Relaxed point defects in Li2CdSiSe4 (I-4)

Each is one defect in a periodic cell, named by the atoms that it adds and removes. Nearby atoms may have rearranged, and its site needn't be the most stable one. Unless it was free, the lattice is the bulk crystal's, which may come from another functional.

Ag in place of one Cd atom (AgCd5Li12Se24Si6, charge -1), relaxed in r2SCAN:
48
Lattice="2.9632 -8.8896 -5.5384 2.9632 8.8896 -5.5384 8.8896 -2.9632 5.5384" pbc="T T T"
Si 5.894 -2.976 -8.312
Li 8.819 -0.014 -8.349
Se 4.646 -4.394 -7.018
Se 7.193 -1.591 -7.019
Se 4.645 1.583 -7.038
Li 5.926 0.011 -5.562
Li 5.867 5.953 -5.558
Ag 2.967 -8.877 -5.539
Li 5.916 -5.969 -5.517
Cd 2.972 -2.983 -5.534
Cd 8.901 -2.965 -5.548
Cd 2.973 2.973 -5.54
Se 4.384 -1.282 -4.069
Se 7.516 1.278 -4.063
Se 4.342 -7.198 -4.033
Se 10.293 -7.22 -4.03
Se 7.511 -4.657 -4.046
Se 13.45 -4.661 -4.045
Se 10.294 -1.283 -4.032
Se 4.36 4.634 -4.025
Si 2.987 -5.927 -2.781
Si 8.895 -5.94 -2.765
Li 5.913 -2.975 -2.778
Li 11.907 -2.995 -2.797
Si 2.965 -0.033 -2.774
Si 8.895 0.001 -2.771
Li 5.929 2.952 -2.784
Se 10.149 -10.478 -1.49
Se 7.599 -7.329 -1.506
Se 4.224 -4.506 -1.475
Se 10.173 -4.541 -1.494
Se 1.682 -1.367 -1.511
Se 7.602 -1.389 -1.503
Se 4.256 1.39 -1.517
Se 10.16 1.401 -1.49
Se 7.598 4.524 -1.515
Li 8.907 -8.899 -0.016
Cd 5.933 -5.899 -0.024
Li 8.886 -2.963 -0.001
Cd 5.909 0.006 0.009
Li 8.895 2.991 0.025
Se 10.453 -7.598 1.511
Se 7.314 -4.232 1.493
Se 4.508 -1.691 1.471
Se 10.478 -1.692 1.474
Li 8.901 -5.869 2.797
Si 5.923 -2.935 2.774
Li 8.891 -0.075 2.813

Ag in place of one Cd atom (AgCd5Li12Se24Si6, charge +1), loosely relaxed in r2SCAN:
48
Lattice="2.9632 -8.8896 -5.5384 2.9632 8.8896 -5.5384 8.8896 -2.9632 5.5384" pbc="T T T"
Se 6.651 0.904 -9.398
Se 5.057 -0.919 -9.276
Li 8.98 -0.191 -8.353
Si 5.674 2.753 -8.202
Si 6.21 -2.686 -8.142
Se 4.614 -4.038 -7.254
Se 7.476 -1.495 -6.732
Se 4.466 1.683 -6.65
Li 6.076 -5.609 -5.893
Li 11.739 -0.055 -5.574
Cd 8.9 2.879 -5.565
Li 5.978 0.06 -5.484
Cd 2.981 -2.963 -5.414
Cd 9.12 -3.025 -5.328
Se 10.331 -7.156 -4.054
Se 4.444 -1.268 -4.061
Se 7.512 -4.663 -4.028
Se 7.531 1.289 -3.98
Se 4.401 4.855 -4.013
Se 10.383 -1.254 -3.863
Si 8.88 -5.976 -2.754
Li 6.019 -2.903 -2.792
Si 2.988 -0.057 -2.791
Li 5.868 2.955 -2.806
Si 8.918 0.041 -2.684
Li 11.721 -2.814 -2.353
Se 4.331 -4.829 -1.793
Se 9.988 -10.423 -1.607
Se 7.558 -7.409 -1.588
Se 1.807 -1.587 -1.636
Se 7.535 4.54 -1.589
Se 4.206 1.389 -1.5
Se 10.194 1.503 -1.462
Se 10.113 -4.616 -1.397
Se 7.635 -1.352 -1.437
Li 3.102 -3.182 -0.231
Li 8.798 3.05 -0.12
Li 8.85 -2.972 0.02
Cd 5.926 0.054 0.016
Cd 11.66 0.226 0.297
Se 4.483 -1.757 1.289
Se 10.465 -7.79 1.404
Se 7.274 -4.275 1.434
Se 10.423 -1.725 1.547
Li 8.912 -5.964 2.636
Si 5.853 -2.965 2.649
Li 8.776 -0.085 2.73
Ag 8.805 -3.126 4.681

Ag in place of one Cd atom (AgCd5Li12Se24Si6, charge +3), relaxed in r2SCAN:
48
Lattice="2.9632 -8.8896 -5.5384 2.9632 8.8896 -5.5384 8.8896 -2.9632 5.5384" pbc="T T T"
Se 6.542 1.311 -9.057
Si 6.036 -3.054 -8.186
Li 9.009 -0.167 -8.089
Se 4.859 1.429 -7.343
Se 4.604 -4.387 -7.03
Se 7.225 -1.616 -6.903
Li 6.031 -5.851 -5.641
Cd 8.968 -3.016 -5.475
Li 5.963 -0.065 -5.358
Se 13.596 -4.822 -4.057
Se 10.351 -1.27 -4.067
Se 7.466 -4.65 -4.04
Se 7.548 1.295 -4.026
Se 4.284 -1.3 -3.95
Se 4.518 4.594 -3.908
Li 11.763 -3.141 -3.009
Si 8.9 -5.932 -2.822
Li 5.985 -2.916 -2.782
Si 2.892 0.041 -2.763
Si 8.941 -0.017 -2.792
Si 2.833 -5.518 -2.727
Li 6.04 2.858 -2.63
Se 10.31 -10.399 -1.637
Se 10.168 -4.505 -1.588
Se 10.271 1.398 -1.569
Se 7.637 -7.324 -1.533
Se 1.528 -1.355 -1.52
Se 7.646 -1.379 -1.532
Se 4.188 1.369 -1.468
Se 7.706 4.58 -1.491
Se 4.236 -4.413 -1.43
Cd 11.866 -5.797 -0.092
Li 8.879 -2.984 -0.114
Cd 5.968 0.003 -0.058
Li 8.963 2.937 -0.088
Ag 11.583 5.805 -0.135
Li 8.938 -8.923 -0.039
Cd 5.96 -5.957 -0.013
Li 2.915 -2.81 0.088
Cd 11.587 0.308 0.363
Se 10.374 -7.432 1.417
Se 7.334 -4.207 1.396
Se 10.429 -1.727 1.398
Se 7.335 1.729 1.406
Se 4.597 -1.6 1.544
Li 8.909 0.045 2.611
Li 8.794 -5.82 2.699
Si 5.99 -2.959 2.714

Ag in place of one Cd atom (AgCd5Li12Se24Si6, charge -3), relaxed in r2SCAN:
48
Lattice="2.9632 -8.8896 -5.5384 2.9632 8.8896 -5.5384 8.8896 -2.9632 5.5384" pbc="T T T"
Ag 5.996 -0.021 -11.023
Si 5.867 -2.973 -8.347
Si 5.921 2.96 -8.299
Se 7.208 -1.52 -7.183
Se 4.578 1.559 -7.062
Se 4.676 -4.349 -6.992
Cd 2.995 -2.883 -5.565
Li 5.935 -0.025 -5.6
Cd 8.672 -2.986 -5.509
Li 5.838 5.957 -5.479
Li 5.968 -5.836 -5.44
Se 10.279 -1.289 -4.157
Se 13.412 -4.714 -4.122
Se 7.529 1.279 -4.105
Se 4.343 -7.166 -4.024
Se 7.089 -4.259 -3.955
Se 4.45 -1.273 -3.99
Se 4.323 4.587 -4.037
Si 9.035 -5.797 -3.163
Li 5.996 -8.802 -2.821
Li 11.835 -3.046 -2.836
Si 8.912 -0.036 -2.844
Li 5.9 2.895 -2.758
Si 3.049 -0.014 -2.699
Si 8.822 5.875 -2.693
Li 5.734 -2.85 -2.538
Se 7.697 -7.247 -1.665
Se 10.216 1.406 -1.636
Se 1.714 -1.383 -1.493
Se 7.678 -1.415 -1.539
Se 4.144 -4.569 -1.352
Se 10.214 -4.454 -1.434
Se 7.494 4.469 -1.437
Se 10.056 -10.61 -1.338
Se 4.334 1.349 -1.345
Li 8.854 -8.797 -0.101
Cd 6.057 -5.976 -0.123
Cd 11.762 0.004 -0.018
Li 8.851 2.772 0.038
Li 8.957 -2.921 0.07
Cd 6.154 -0.007 0.151
Se 10.491 -7.585 1.476
Se 7.282 -4.246 1.52
Se 4.542 -1.723 1.485
Se 10.518 -1.652 1.618
Se 7.861 1.171 1.602
Li 8.965 -5.856 2.725
Li 8.986 -0.326 3.119

Ag in place of one Cd atom (AgCd5Li12Se24Si6, charge +2, atomic moments summing to 0.7 μB), relaxed in r2SCAN:
48
Lattice="2.9632 -8.8896 -5.5384 2.9632 8.8896 -5.5384 8.8896 -2.9632 5.5384" pbc="T T T"
Se 6.579 0.86 -9.525
Si 6.182 -2.706 -8.202
Si 5.646 2.742 -8.223
Se 4.605 -4.037 -7.261
Se 7.42 -1.447 -6.816
Se 4.444 1.623 -6.707
Li 6.097 -5.582 -5.914
Cd 2.982 -2.921 -5.457
Li 11.716 0.03 -5.502
Li 5.954 0.058 -5.464
Cd 8.929 2.853 -5.52
Cd 9.047 -2.963 -5.352
Se 10.345 -7.15 -4.036
Se 7.509 -4.653 -4.04
Se 4.452 -1.298 -4.019
Se 7.521 1.289 -3.96
Se 4.397 4.815 -4.03
Se 13.902 -3.948 -3.853
Se 10.354 -1.242 -3.886
Li 6.019 -9.043 -2.869
Si 8.783 5.9 -2.856
Si 8.889 -5.953 -2.762
Li 6.023 -2.946 -2.765
Si 3.048 -0.038 -2.76
Li 11.877 2.888 -2.803
Li 5.877 2.957 -2.796
Si 8.903 0.025 -2.671
Li 11.71 -2.856 -2.456
Se 4.352 -4.91 -1.809
Se 9.933 -10.381 -1.57
Se 7.564 -7.4 -1.606
Se 7.502 4.552 -1.551
Se 1.871 -1.543 -1.522
Se 4.245 1.394 -1.463
Se 10.101 -4.586 -1.401
Se 7.635 -1.384 -1.429
Se 10.183 1.468 -1.435
Li 3.162 -3.272 -0.195
Li 8.78 3.027 -0.124
Cd 5.98 0.052 0.024
Li 8.853 -2.974 0.054
Cd 11.664 0.168 0.285
Se 4.512 -1.747 1.307
Se 10.478 -7.735 1.423
Se 7.3 -4.277 1.522
Se 10.429 -1.748 1.607
Li 8.812 -0.035 2.757
Ag 8.898 -2.951 4.526
